Relaxed surfaces of La2ZnBi4 (P-4m2)

Miller indices refer to the conventional cell with roughly a = 4.6 Å, c = 10.2 Å. A slab's termination, or an adsorbate's site, needn't be the most stable one. Unless it was free, the lattice is the bulk crystal's, which may come from another functional.

A (112) slab (12 Bi, 6 La and 3 Zn atoms), relaxed in RPBE with the first 7 atoms held:
21
Lattice="6.6224 0 0 0 12.239 0 0 0 22.244" pbc="T T F"
Bi 1.656 10.911 10.605
Bi 0 2.536 11.122
Bi 3.311 2.536 11.122
Zn 0 8.656 11.122
La 4.967 11.626 11.064
La 4.967 5.686 11.18
Bi 1.656 6.4 11.639
Bi 4.822 0.607 7.735
Bi 3.215 4.244 8.3
La 1.592 1.159 8.374
Bi 0.104 4.35 8.386
Zn 3.681 10.458 8.351
La 1.892 7.477 8.68
Bi 5.202 8.097 8.651
Bi 5.202 9.214 13.593
La 1.892 9.834 13.564
Bi 0.104 0.722 13.858
Bi 3.215 0.828 13.944
La 1.592 3.913 13.87
Zn 3.681 6.853 13.893
Bi 4.822 4.466 14.509

A (112) slab with H added as an adsorbate (12 Bi, 1 H, 6 La and 3 Zn atoms), relaxed in RPBE with the first 13 atoms held:
22
Lattice="6.6224 0 0 0 12.239 0 0 0 22.244" pbc="T T F"
Bi 4.822 0.607 6.485
Bi 3.215 4.244 7.05
La 1.592 1.159 7.124
Bi 0.104 4.35 7.136
Zn 3.681 10.458 7.101
La 1.892 7.477 7.43
Bi 5.202 8.097 7.401
Bi 1.656 10.911 9.355
La 4.967 11.626 9.814
Bi 0 2.536 9.872
Bi 3.311 2.536 9.872
La 4.967 5.686 9.93
Zn 0 8.656 9.872
Bi 1.72 6.501 10.493
Bi 5.236 9.18 12.262
La 1.907 9.707 12.378
Bi 0.159 0.703 12.562
La 1.552 3.929 12.617
Bi 3.232 0.887 12.683
Zn 3.58 6.947 12.868
Bi 4.849 4.519 13.168
H 2.415 7.787 13.74

A (112) slab with H added as an adsorbate (12 Bi, 1 H, 6 La and 3 Zn atoms), relaxed in RPBE with the first 13 atoms held:
22
Lattice="6.6224 0 0 0 12.239 0 0 0 22.244" pbc="T T F"
Bi 4.822 0.607 6.485
Bi 3.215 4.244 7.05
La 1.592 1.159 7.124
Bi 0.104 4.35 7.136
Zn 3.681 10.458 7.101
La 1.892 7.477 7.43
Bi 5.202 8.097 7.401
Bi 1.656 10.911 9.355
La 4.967 11.626 9.814
Bi 0 2.536 9.872
Bi 3.311 2.536 9.872
La 4.967 5.686 9.93
Zn 0 8.656 9.872
Bi 1.658 6.458 10.574
Bi 5.172 9.209 12.323
La 1.85 9.923 12.337
Bi 0.132 0.812 12.625
La 1.725 3.875 12.618
Zn 3.553 6.978 12.57
Bi 3.204 0.803 12.682
H 3.938 3.439 13.442
Bi 5.035 4.981 13.579

A (112) slab with H added as an adsorbate (12 Bi, 1 H, 6 La and 3 Zn atoms), relaxed in RPBE with the first 13 atoms held:
22
Lattice="6.6224 0 0 0 12.239 0 0 0 22.244" pbc="T T F"
Bi 4.822 0.607 6.485
Bi 3.215 4.244 7.05
La 1.592 1.159 7.124
Bi 0.104 4.35 7.136
Zn 3.681 10.458 7.101
La 1.892 7.477 7.43
Bi 5.202 8.097 7.401
Bi 1.656 10.911 9.355
La 4.967 11.626 9.814
Bi 0 2.536 9.872
Bi 3.311 2.536 9.872
La 4.967 5.686 9.93
Zn 0 8.656 9.872
Bi 1.684 6.515 10.64
La 1.908 9.892 12.327
Bi 5.218 9.277 12.358
Bi 0.131 0.725 12.609
La 1.569 3.851 12.62
Zn 3.821 6.922 12.572
Bi 3.198 0.83 12.68
Bi 4.847 4.473 13.457
H 5.132 5.826 14.681

A (112) slab (12 Bi, 6 La and 3 Zn atoms), relaxed in RPBE with the first 13 atoms held:
21
Lattice="6.6224 0 0 0 12.239 0 0 0 22.244" pbc="T T F"
Bi 4.822 0.607 6.485
Bi 3.215 4.244 7.05
La 1.592 1.159 7.124
Bi 0.104 4.35 7.136
Zn 3.681 10.458 7.101
La 1.892 7.477 7.43
Bi 5.202 8.097 7.401
Bi 1.656 10.911 9.355
La 4.967 11.626 9.814
Bi 0 2.536 9.872
Bi 3.311 2.536 9.872
La 4.967 5.686 9.93
Zn 0 8.656 9.872
Bi 1.742 6.595 10.653
La 1.939 9.826 12.316
Bi 5.253 9.311 12.392
Bi 0.147 0.721 12.578
La 1.609 3.908 12.617
Bi 3.227 0.854 12.68
Zn 3.91 6.903 12.77
Bi 4.868 4.439 13.267
